Relaxed surfaces of SrCu2Si2 (I4/mmm)

Miller indices refer to the conventional cell with roughly a = 4.2 Å, c = 9.9 Å. A slab's termination, or an adsorbate's site, needn't be the most stable one. Unless it was free, the lattice is the bulk crystal's, which may come from another functional.

A (103) slab (12 Cu, 12 Si and 6 Sr atoms), relaxed in PBEsol:
30
Lattice="4.138 0 0 -2.069 7.9151 0 0 0 29.5223" pbc="T T F"
Cu 2.069 1.484 8.071
Sr 2.069 4.775 8.254
Si 0 7.103 8.344
Si 0 2.43 8.545
Cu 0 0.092 8.842
Cu 0 6.05 10.443
Si 0 3.734 10.555
Sr 2.069 1.428 10.96
Si 2.069 6.961 11.163
Cu 2.069 4.571 11.517
Cu 0 2.96 12.829
Si 0 0.581 13.124
Sr 0 6.087 13.512
Si 2.069 3.72 13.794
Cu 2.069 1.305 14.149
Cu 2.069 7.641 15.373
Si 2.069 5.226 15.728
Sr 0 2.858 16.01
Si 2.069 0.449 16.399
Cu 0 5.985 16.694
Cu 2.069 4.374 18.005
Si 2.069 1.984 18.359
Sr 2.069 7.518 18.562
Si 0 5.211 18.967
Cu 0 2.896 19.079
Cu 2.069 0.939 20.68
Si 0 6.516 20.977
Si 0 1.843 21.178
Sr 2.069 4.17 21.268
Cu 2.069 7.461 21.452

A (112) slab (12 Cu, 12 Si and 6 Sr atoms), relaxed in PBEsol:
30
Lattice="5.717 0 0 0 5.852 0 0 0 29.2227" pbc="T T F"
Si 3.121 0 7.723
Sr 4.216 2.926 8.131
Cu 1.373 1.262 8.6
Cu 1.373 4.59 8.6
Si 5.121 0 8.935
Si 1.699 2.926 10.191
Cu 5.599 1.471 10.792
Cu 5.599 4.381 10.792
Sr 2.782 0 10.954
Si 3.811 2.926 11.432
Si 0.152 0 12.701
Sr 1.229 2.926 13.337
Cu 4.076 1.481 13.372
Cu 4.076 4.371 13.372
Si 2.254 0 13.98
Si 4.414 2.926 15.242
Sr 5.439 0 15.886
Cu 2.592 1.445 15.851
Cu 2.592 4.407 15.851
Si 0.799 2.926 16.522
Si 2.857 0 17.791
Sr 3.887 2.926 18.269
Cu 1.069 1.455 18.431
Cu 1.069 4.397 18.431
Si 4.969 0 19.032
Si 1.547 2.926 20.287
Cu 5.295 1.664 20.623
Cu 5.295 4.188 20.623
Sr 2.452 0 21.091
Si 3.547 2.926 21.499

A (101) slab (16 Cu, 16 Si and 8 Sr atoms), relaxed in PBEsol:
40
Lattice="5.717 0 0 -2.7219 7.715 0 0 0 30.6537" pbc="T T F"
Sr -2.58 7.682 7.769
Cu 2.962 1.117 8.963
Cu -1.321 4.938 8.997
Si 0.418 6.492 8.989
Si 4.755 2.628 9.086
Si 1.055 1.839 10.12
Si 2.45 5.685 10.052
Cu 2.892 3.35 10.438
Cu -1.383 7.167 10.543
Sr 0.036 4.432 11.544
Sr 4.236 0.574 11.556
Cu 2.86 5.545 12.438
Cu 1.358 1.695 12.523
Si 3.169 3.214 12.913
Si -1.057 7.064 12.945
Si -0.465 2.398 13.906
Si 1.057 6.253 13.887
Cu 5.58 0.063 14.395
Cu 1.366 3.903 14.371
Sr 2.725 1.157 15.336
Sr -1.501 5.026 15.317
Cu -0.141 2.28 16.282
Cu 1.361 6.12 16.259
Si 1.689 3.785 16.748
Si -2.555 7.645 16.767
Si 3.772 2.969 17.741
Si -0.441 6.834 17.708
Cu -0.133 4.488 18.131
Cu 4.082 0.638 18.216
Sr 1.188 1.751 19.11
Sr 2.706 5.609 19.097
Cu -0.115 6.73 20.111
Cu 4.049 2.833 20.216
Si 0.169 4.344 20.534
Si 4.491 0.498 20.601
Si 2.186 3.555 21.567
Cu 2.545 1.245 21.656
Cu -1.738 5.066 21.691
Si -1.915 7.406 21.665
Sr 1.082 6.216 22.885

A (102) slab (28 Cu, 28 Si and 14 Sr atoms), relaxed in PBEsol:
70
Lattice="8.276 0 0 0 12.8445 0 0 0 26.4759" pbc="T T F"
Sr 2.063 5.368 7.817
Cu 2.068 2.029 8.064
Cu 6.207 1.989 8.059
Si 4.159 3.051 8.363
Si 8.253 3.051 8.367
Si 2.07 12.63 8.774
Si 6.206 12.593 8.755
Cu 4.143 0.77 9.01
Cu 8.271 0.771 9.008
Sr 4.14 10.244 9.207
Sr 8.275 10.243 9.203
Cu 4.168 6.943 9.626
Cu 8.248 6.936 9.641
Si 2.069 7.913 9.951
Si 6.209 7.974 10.019
Si 4.153 4.679 10.09
Si 8.261 4.672 10.106
Cu 6.207 5.694 10.832
Sr 2.07 2.469 10.911
Sr 6.206 2.466 10.887
Cu 2.069 5.651 10.902
Cu 2.07 11.937 11.022
Cu 6.206 11.948 11.009
Si 0.005 0.17 11.511
Si 4.133 0.161 11.511
Si 2.07 9.682 11.632
Si 6.206 9.713 11.686
Cu 0.016 10.739 12.362
Cu 4.122 10.732 12.399
Cu 4.151 4.332 12.457
Cu 8.265 4.317 12.478
Sr 0 7.522 12.502
Sr 4.139 7.51 12.491
Si 4.14 2.032 13.188
Si 8.272 2.012 13.191
Si 2.067 5.237 13.288
Si 6.211 5.257 13.285
Cu 2.056 2.937 14.019
Cu 6.218 2.952 13.998
Sr 2.068 12.603 13.985
Sr 6.207 12.591 13.973
Cu 2.085 9.382 14.077
Cu 6.191 9.375 14.113
Si 0.001 10.4 14.79
Si 4.137 10.431 14.844
Si 2.074 7.108 14.964
Si 6.202 7.099 14.965
Cu 0.001 8.165 15.467
Cu 4.137 8.176 15.454
Cu 0 1.575 15.644
Cu 4.138 1.618 15.574
Sr 0.001 4.803 15.589
Sr 4.137 4.8 15.565
Si 2.054 2.59 16.386
Si 6.222 2.597 16.37
Si 8.274 12.14 16.457
Si 4.138 12.2 16.525
Cu 2.039 0.326 16.849
Cu 6.235 0.332 16.835
Sr 2.067 9.869 17.269
Sr 6.208 9.87 17.273
Cu 2.063 6.499 17.466
Cu 6.212 6.498 17.468
Si 0.001 7.52 17.721
Si 4.137 7.483 17.702
Si 2.048 4.218 18.112
Si 6.23 4.218 18.109
Cu 4.139 5.24 18.412
Cu 0 5.28 18.417
Sr 4.144 1.901 18.659
